Relaxed surfaces of In2Se5Bi2 (P-3m1)

Miller indices refer to the conventional cell with roughly a = 4.1 Å, c = 18.2 Å. A slab's termination, or an adsorbate's site, needn't be the most stable one. Unless it was free, the lattice is the bulk crystal's, which may come from another functional.

A (0001) slab (2 Bi, 2 In and 5 Se atoms), relaxed in r2SCAN+rVV10 with the first 3 atoms held:
9
Lattice="4.0914 0 0 -2.0457 3.5432 0 0 0 29.7351" pbc="T T F"
Se 0 2.362 12.47
Se 2.046 1.181 15.437
Bi 0 2.362 17.016
Se 2.046 1.181 7.227
In 0 0 8.455
In 0 0 11.241
Se 0 0 18.97
Bi 2.046 1.181 20.926
Se 0 2.362 22.503

A (10-14) slab (8 Bi, 8 In and 20 Se atoms), relaxed in r2SCAN+rVV10:
36
Lattice="4.0914 0 0 0 23.1015 0 0 0 27.934" pbc="T T F"
Se 0 11.558 7.279
In 2.046 11.281 8.74
Se 2.046 0.595 9.604
Se 2.046 19.466 9.614
Bi 0 21.582 9.674
Bi 0 3.278 9.755
Se 2.046 5.047 9.851
Se 2.046 8.905 10.015
In 2.046 12.935 11.059
In 0 9.096 11.669
Bi 2.046 19.141 12.295
Se 0 17.246 12.448
Se 0 21.588 12.392
Bi 2.046 0.85 12.456
Se 0 2.813 12.486
Se 0 6.617 12.646
Se 0 13.606 12.644
In 0 11.095 13.628
In 2.046 6.848 14.306
Se 2.046 4.337 15.29
Se 2.046 11.327 15.288
Se 2.046 15.131 15.448
Se 2.046 0.698 15.486
Bi 0 17.094 15.478
Se 2.046 19.457 15.542
Bi 0 21.904 15.639
In 2.046 8.848 16.265
In 0 5.009 16.875
Se 0 9.038 17.919
Se 0 12.897 18.083
Bi 2.046 14.665 18.179
Se 0 17.349 18.33
Bi 2.046 19.463 18.26
Se 0 21.579 18.32
In 0 6.663 19.194
Se 2.046 6.386 20.655

A (10-13) slab (8 Bi, 8 In and 20 Se atoms), relaxed in r2SCAN+rVV10 with the first 13 atoms held:
36
Lattice="4.0914 0 0 2.0457 21.1139 0 0 0 28.3231" pbc="T T F"
In 4.091 10.991 11.93
Se 4.091 15.648 11.909
In 4.091 13.398 13.332
Se 4.091 8.742 13.353
Se 4.091 4.989 13.9
Bi 2.046 3.03 14.126
Se 4.091 0.746 14.162
Bi 4.091 19.576 14.198
Se 2.046 17.617 14.423
In 2.046 9.208 14.991
Se 2.046 13.864 14.97
Se 2.046 6.958 16.414
In 2.046 11.615 16.394
Se 4.091 12.521 7.095
In 2.046 12.533 8.582
Se 2.046 10.496 10.331
In 2.046 14.647 10.494
Se 2.046 6.901 10.948
Bi 4.091 5.141 11.115
Se 2.046 2.59 11.224
Bi 4.091 0.545 11.41
Se 4.091 19.545 11.503
Se 2.046 3.301 17.061
Bi 4.091 1.405 17.393
Bi 2.046 17.726 17.401
Se 4.091 20.117 17.391
Se 4.091 15.785 17.588
In 4.091 7.978 17.814
Se 4.091 12.133 17.978
In 4.091 10.091 19.724
Se 4.091 1.317 20.066
Bi 4.091 20.28 20.116
Se 2.046 18.229 20.298
Bi 4.091 15.621 20.38
Se 2.046 13.859 20.54
Se 2.046 10.03 21.216
